Relaxed structures: F-43m InP(100) on I-4 Hg2GeSe4(001)

4 cells of InP(100) on 2 of Hg2GeSe4(001), with [010] along [010]; the film is strained by −2.7% and −2.7% in the plane and +3.1% along its normal. The learned potential PET-MAD placed the film on the substrate, for up to three pairs of terminations. DFT then relaxed up to 6 Å on each side of the interface, with the rest of the substrate held and the rest of the film rigid, and the same atoms of each slab alone.

The interface (8 Ge, 16 Hg, 32 In, 32 P and 32 Se atoms), relaxed in r2SCAN+rVV10:
120
Lattice="0 5.7278 0 -11.4556 0 0 0 0 60.48" pbc="T T F"
Hg -2.869 0 7.887
Se -10.265 1.366 8.012
Se -6.923 4.375 8.008
Se -4.727 1.613 8.137
Se -1.006 4.122 8.14
Hg -8.589 2.868 9.37
Ge -11.277 0.021 9.576
Ge -5.908 5.713 9.574
Hg -2.868 2.866 9.878
Se -1.426 1.017 11.094
Se -7.272 1.161 11.097
Se -9.914 4.573 11.095
Se -4.305 4.714 11.092
Hg -5.728 2.864 12.428
Hg 0 2.864 12.428
Se -9.679 1.368 13.767
Se -3.952 1.368 13.767
Se -7.504 4.359 13.767
Se -1.776 4.359 13.767
Hg -5.728 0 15.261
Hg 0 0 15.261
Ge -8.592 2.864 15.261
Ge -2.864 2.864 15.261
Se -7.096 1.776 16.755
Se -1.368 1.776 16.755
Se -10.087 3.952 16.755
Se -4.359 3.952 16.755
Hg -8.592 0 18.094
Hg -2.864 0 18.094
Se -10.368 1.496 19.433
Se -4.64 1.496 19.433
Se -6.815 4.232 19.433
Se -1.088 4.232 19.433
Ge -5.728 0 20.927
Ge 0 0 20.927
Hg -8.592 2.864 20.927
Hg -2.864 2.864 20.927
Se -7.223 1.088 22.42
Se -1.496 1.088 22.42
Se -9.96 4.64 22.42
Se -4.232 4.64 22.42
Hg -5.714 2.851 23.736
Hg -0.014 2.877 23.736
Se -9.678 1.385 25.078
Se -3.959 1.414 25.114
Se -7.509 4.337 25.079
Se -1.773 4.308 25.115
Hg -0.086 0.166 26.494
Hg -5.644 5.557 26.494
Ge -8.594 2.86 26.602
Ge -2.866 2.86 26.669
Se -7.194 1.529 27.995
Se -9.998 4.189 27.995
Se -1.719 1.38 28.155
Se -4.016 4.338 28.156
In -5.515 2.777 29.79
In -0.223 2.942 29.79
Hg -8.598 5.723 30.023
P -4.023 1.133 30.845
P -1.716 4.585 30.845
P -10.163 1.475 31.095
P -7.032 4.242 31.095
In -2.87 2.858 32.376
In -5.578 0.076 32.531
In -0.162 5.641 32.531
In -8.598 2.859 32.564
P -7.147 1.402 34.017
P -1.479 1.469 34.019
P -4.262 4.248 34.019
P -10.049 4.315 34.017
In -5.734 2.859 35.533
In -0.007 2.859 35.533
In -8.598 5.723 35.533
In -2.871 5.723 35.533
P -10.03 1.427 37.051
P -4.303 1.427 37.051
P -7.167 4.291 37.051
P -1.439 4.291 37.051
In -8.598 2.859 38.569
In -2.871 2.859 38.569
In -5.734 5.723 38.569
In -0.007 5.723 38.569
P -7.167 1.427 40.087
P -1.439 1.427 40.087
P -10.03 4.291 40.087
P -4.303 4.291 40.087
In -5.734 2.859 41.605
In -0.007 2.859 41.605
In -8.598 5.723 41.605
In -2.871 5.723 41.605
P -10.03 1.427 43.122
P -4.303 1.427 43.122
P -7.167 4.291 43.122
P -1.439 4.291 43.122
In -8.598 2.859 44.64
In -2.871 2.859 44.64
In -5.734 5.723 44.64
In -0.007 5.723 44.64
P -7.167 1.427 46.158
P -1.439 1.427 46.158
P -10.03 4.291 46.158
P -4.303 4.291 46.158
In -5.734 2.859 47.676
In -0.007 2.859 47.676
In -8.598 5.723 47.676
In -2.871 5.723 47.676
P -10.023 1.42 49.184
P -4.295 1.42 49.184
P -7.173 4.296 49.183
P -1.446 4.296 49.183
In -8.601 2.863 50.716
In -2.873 2.863 50.716
In -5.738 5.726 50.714
In -0.01 5.726 50.714
P -6.914 1.682 52.309
P -1.186 1.682 52.309
P -10.28 4.049 52.309
P -4.552 4.049 52.309
In -8.595 0 52.572
In -2.867 0 52.572

The strained slab of F-43m InP(100) alone (32 In and 32 P atoms), relaxed in r2SCAN+rVV10:
64
Lattice="0 5.7278 0 -11.4556 0 0 0 0 35.84" pbc="T T F"
In -5.739 2.854 6.913
In -0.011 2.855 6.914
P -9.792 1.181 7.205
P -4.065 1.18 7.205
P -7.413 4.529 7.204
P -1.685 4.529 7.206
In -8.603 2.856 8.808
In -2.876 2.855 8.807
In -5.739 5.718 8.807
In -0.01 5.719 8.808
P -7.165 1.428 10.334
P -1.438 1.428 10.334
P -10.04 4.282 10.335
P -4.312 4.282 10.335
In -5.739 2.855 11.848
In -0.011 2.855 11.848
In -8.603 5.719 11.848
In -2.875 5.719 11.848
P -10.035 1.423 13.365
P -4.307 1.423 13.365
P -7.171 4.287 13.365
P -1.443 4.287 13.365
In -8.603 2.855 14.883
In -2.875 2.855 14.883
In -5.739 5.719 14.883
In -0.011 5.719 14.883
P -7.171 1.423 16.401
P -1.443 1.423 16.401
P -10.035 4.287 16.401
P -4.307 4.287 16.401
In -5.739 2.855 17.919
In -0.011 2.855 17.919
In -8.603 5.719 17.919
In -2.875 5.719 17.919
P -10.035 1.423 19.437
P -4.307 1.423 19.437
P -7.171 4.287 19.437
P -1.443 4.287 19.437
In -8.603 2.855 20.954
In -2.875 2.855 20.954
In -5.739 5.719 20.954
In -0.011 5.719 20.954
P -7.171 1.423 22.472
P -1.443 1.423 22.472
P -10.035 4.287 22.472
P -4.307 4.287 22.472
In -5.739 2.855 23.99
In -0.011 2.855 23.99
In -8.603 5.719 23.99
In -2.875 5.719 23.99
P -10.027 1.416 25.498
P -4.299 1.416 25.498
P -7.178 4.293 25.497
P -1.45 4.293 25.497
In -8.606 2.859 27.03
In -2.878 2.859 27.03
In -5.742 5.723 27.029
In -0.014 5.723 27.029
P -6.918 1.679 28.624
P -1.19 1.679 28.624
P -10.284 4.045 28.623
P -4.557 4.045 28.623
In -8.599 5.724 28.886
In -2.871 5.724 28.886

The interface (8 Ge, 16 Hg, 32 In, 32 P and 32 Se atoms), relaxed in r2SCAN+rVV10:
120
Lattice="0 5.7278 0 -11.4556 0 0 0 0 60.48" pbc="T T F"
Hg -2.869 0 7.089
Se -10.265 1.366 7.214
Se -6.923 4.375 7.209
Se -4.727 1.613 7.338
Se -1.006 4.122 7.341
Hg -8.589 2.868 8.572
Ge -11.277 0.021 8.778
Ge -5.908 5.713 8.775
Hg -2.868 2.866 9.08
Se -1.426 1.017 10.295
Se -7.272 1.161 10.298
Se -9.914 4.573 10.296
Se -4.305 4.714 10.294
Hg -5.728 2.864 11.63
Hg 0 2.864 11.63
Se -9.679 1.368 12.969
Se -3.952 1.368 12.969
Se -7.504 4.359 12.969
Se -1.776 4.359 12.969
Hg -5.728 0 14.462
Hg 0 0 14.462
Ge -8.592 2.864 14.462
Ge -2.864 2.864 14.462
Se -7.096 1.776 15.956
Se -1.368 1.776 15.956
Se -10.087 3.952 15.956
Se -4.359 3.952 15.956
Hg -8.592 0 17.295
Hg -2.864 0 17.295
Se -10.368 1.496 18.635
Se -4.64 1.496 18.635
Se -6.815 4.232 18.635
Se -1.088 4.232 18.635
Ge -5.728 0 20.128
Ge 0 0 20.128
Hg -8.592 2.864 20.128
Hg -2.864 2.864 20.128
Se -7.223 1.088 21.622
Se -1.496 1.088 21.622
Se -9.96 4.64 21.622
Se -4.232 4.64 21.622
Hg -11.382 2.809 22.925
Hg -5.733 2.871 22.953
Se -1.843 4.276 24.128
Se -9.683 1.347 24.331
Se -7.461 4.396 24.346
Se -4.109 1.318 24.401
Hg -0.258 5.675 25.647
Ge -2.804 2.778 25.724
Ge -8.548 2.838 25.793
Hg -5.794 5.617 26.062
Se -1.254 1.807 27.144
Se -6.985 2.012 27.347
Se -9.725 4.428 27.268
Se -3.754 4.244 27.446
P -4.375 2.563 28.917
P -10.597 3.09 28.913
Hg -7.369 5.301 28.948
In -2.319 1.398 30.149
In -0.357 4.955 30.318
In -8.802 2.148 30.441
In -5.369 4.243 30.547
P -9.928 0.273 31.765
P -4.098 0.278 31.779
P -1.327 3.101 31.829
P -7.046 3.045 31.974
In -5.571 1.562 33.389
In -11.359 1.681 33.352
In -2.768 4.497 33.351
In -8.536 4.578 33.364
P -7.061 0.219 34.883
P -1.333 0.219 34.883
P -9.925 3.083 34.883
P -4.197 3.083 34.883
In -8.493 1.651 36.401
In -2.765 1.651 36.401
In -11.357 4.515 36.401
In -5.629 4.515 36.401
P -9.925 0.219 37.918
P -4.197 0.219 37.918
P -7.061 3.083 37.918
P -1.333 3.083 37.918
In -11.357 1.651 39.436
In -5.629 1.651 39.436
In -8.493 4.515 39.436
In -2.765 4.515 39.436
P -7.061 0.219 40.954
P -1.333 0.219 40.954
P -9.925 3.083 40.954
P -4.197 3.083 40.954
In -8.493 1.651 42.472
In -2.765 1.651 42.472
In -11.357 4.515 42.472
In -5.629 4.515 42.472
P -9.925 0.219 43.99
P -4.197 0.219 43.99
P -7.061 3.083 43.99
P -1.333 3.083 43.99
In -11.357 1.651 45.508
In -5.629 1.651 45.508
In -8.493 4.515 45.508
In -2.765 4.515 45.508
P -7.061 0.219 47.025
P -1.333 0.219 47.025
P -9.925 3.083 47.025
P -4.197 3.083 47.025
In -8.501 1.669 48.541
In -2.773 1.669 48.541
In -11.342 4.505 48.544
In -5.614 4.505 48.544
P -9.922 0.225 50.078
P -4.195 0.225 50.078
P -7.064 3.087 50.081
P -1.336 3.087 50.081
In -5.934 1.354 51.545
In -0.206 1.354 51.545
In -8.19 4.83 51.549
In -2.462 4.83 51.549
P -7.04 0.211 53.384
P -1.312 0.211 53.384

The strained slab of F-43m InP(100) alone (32 In and 32 P atoms), relaxed in r2SCAN+rVV10:
64
Lattice="0 5.7278 0 -11.4556 0 0 0 0 38.4" pbc="T T F"
P -10.817 2.867 6.886
P -4.014 1.43 7.852
In -1.369 1.421 7.923
In -0.244 4.656 8.505
In -9.217 2.056 8.6
In -4.919 3.652 8.818
P -4.237 0.234 9.731
P -7.168 3.024 9.857
P -9.962 0.125 10.016
P -1.411 2.99 10.061
In -5.715 1.586 11.441
In -11.362 1.638 11.516
In -8.47 4.497 11.496
In -2.741 4.542 11.473
P -7.079 0.208 13.006
P -1.351 0.208 13.006
P -9.942 3.072 13.006
P -4.215 3.072 13.006
In -8.511 1.64 14.524
In -2.783 1.64 14.524
In -11.374 4.504 14.524
In -5.647 4.504 14.524
P -9.942 0.208 16.041
P -4.215 0.208 16.041
P -7.079 3.072 16.041
P -1.351 3.072 16.041
In -11.374 1.64 17.559
In -5.647 1.64 17.559
In -8.511 4.504 17.559
In -2.783 4.504 17.559
P -7.079 0.208 19.077
P -1.351 0.208 19.077
P -9.942 3.072 19.077
P -4.215 3.072 19.077
In -8.511 1.64 20.595
In -2.783 1.64 20.595
In -11.374 4.504 20.595
In -5.647 4.504 20.595
P -9.942 0.208 22.113
P -4.215 0.208 22.113
P -7.079 3.072 22.113
P -1.351 3.072 22.113
In -11.374 1.64 23.631
In -5.647 1.64 23.631
In -8.511 4.504 23.631
In -2.783 4.504 23.631
P -7.079 0.208 25.148
P -1.351 0.208 25.148
P -9.942 3.072 25.148
P -4.215 3.072 25.148
In -8.519 1.658 26.664
In -2.791 1.658 26.664
In -11.359 4.494 26.667
In -5.632 4.494 26.667
P -9.94 0.214 28.201
P -4.212 0.214 28.201
P -7.082 3.076 28.204
P -1.354 3.076 28.204
In -5.952 1.342 29.668
In -0.224 1.342 29.668
In -8.207 4.819 29.672
In -2.48 4.819 29.672
P -7.057 0.2 31.507
P -1.33 0.2 31.507
